Relaxed point defects in Hg2ZnSe3 (Cc)

Each is one defect in a periodic cell, named by the atoms that it adds and removes. Nearby atoms may have rearranged, and its site needn't be the most stable one. Unless it was free, the lattice is the bulk crystal's, which may come from another functional.

One interstitial Cu atom (CuHg32Se48Zn16, charge +1), relaxed in r2SCAN+rVV10:
97
Lattice="4.7545 0 -13.7529 -14.58 0 -0.0043 -7.29 12.7106 -0.0021" pbc="T T T"
Zn -9.797 5.352 -13.756
Hg -9.846 1.09 -13.744
Hg -2.649 1.175 -13.671
Hg -6.17 3.115 -13.742
Hg -2.523 9.557 -13.693
Cu -11.769 8.809 -12.474
Se -9.833 5.435 -11.308
Se -2.558 5.466 -11.343
Se -13.455 11.791 -11.317
Se -6.157 11.831 -11.348
Se -9.641 1.071 -11.106
Se -2.373 1.082 -11.061
Se -6.198 3.025 -11.101
Se 1.14 2.999 -11.138
Se -13.299 7.426 -11.109
Se -6.008 7.372 -11.124
Se -9.816 9.351 -11.113
Se -2.561 9.387 -11.067
Zn -7.324 1.006 -10.345
Zn -0.042 1.023 -10.343
Hg -10.922 3.233 -10.275
Hg -3.679 3.279 -10.303
Hg -0.167 5.135 -10.339
Hg -7.408 5.248 -10.27
Zn -10.968 7.326 -10.273
Zn -3.704 7.372 -10.313
Hg -14.603 9.614 -10.294
Hg -7.124 9.608 -10.336
Hg -11.001 11.602 -10.301
Hg -3.721 11.659 -10.272
Se -7.372 0.901 -7.892
Se -0.077 0.92 -7.895
Se -3.752 7.292 -7.866
Se -11.019 7.286 -7.847
Se -3.73 3.345 -7.662
Se -14.467 5.302 -7.719
Se -14.694 9.678 -7.652
Se -7.438 9.67 -7.715
Se -10.849 11.649 -7.661
Se -11.038 3.325 -7.649
Se -7.19 5.258 -7.643
Se -18.139 11.623 -7.64
Hg -12.216 1.059 -6.873
Hg -4.927 1.098 -6.893
Hg -8.506 3.075 -6.88
Hg -1.188 3.134 -6.907
Zn -4.867 5.349 -6.891
Zn -12.162 5.35 -6.913
Hg -15.875 7.408 -6.901
Hg -8.562 7.391 -6.87
Hg -12.167 9.486 -6.872
Hg -4.94 9.474 -6.851
Zn -15.815 11.702 -6.887
Zn -8.523 11.708 -6.929
Se -12.2 5.449 -4.463
Se -8.551 11.794 -4.472
Se -4.925 5.437 -4.437
Se -15.839 11.814 -4.431
Se -1.265 3.015 -4.26
Se -12.031 1.097 -4.226
Se -4.724 1.099 -4.245
Se -8.587 3.015 -4.232
Se -15.661 7.333 -4.248
Se -8.383 7.434 -4.231
Se -12.229 9.384 -4.221
Se -4.945 9.402 -4.202
Hg -16.938 9.533 -3.694
Zn -2.405 1.01 -3.493
Hg -9.752 5.282 -3.467
Zn -13.347 7.36 -3.475
Zn -6.067 7.364 -3.477
Hg -9.688 9.616 -3.462
Hg -13.361 11.663 -3.467
Zn -9.727 1.017 -3.442
Hg -6.072 3.241 -3.441
Hg -13.333 3.278 -3.44
Hg -2.5 5.203 -3.421
Hg -6.121 11.686 -3.422
Se -9.787 0.92 -0.995
Se -2.44 0.897 -1.04
Se -13.368 7.24 -1.018
Se -6.192 7.323 -1.015
Se -17.07 9.69 -0.877
Se -13.437 3.347 -0.795
Se -6.122 3.344 -0.792
Se -16.86 5.243 -0.786
Se -9.568 5.245 -0.816
Se -9.787 9.679 -0.807
Se -20.506 11.66 -0.785
Se -13.225 11.768 -0.801
Hg -14.348 9.531 -0.181
Hg -18.343 7.314 -0.125
Zn -10.9 11.699 -0.054
Hg -3.604 3.047 -0.037
Zn -7.26 5.353 -0.047
Hg -10.892 7.391 -0.025
Zn -18.188 11.679 -0.016
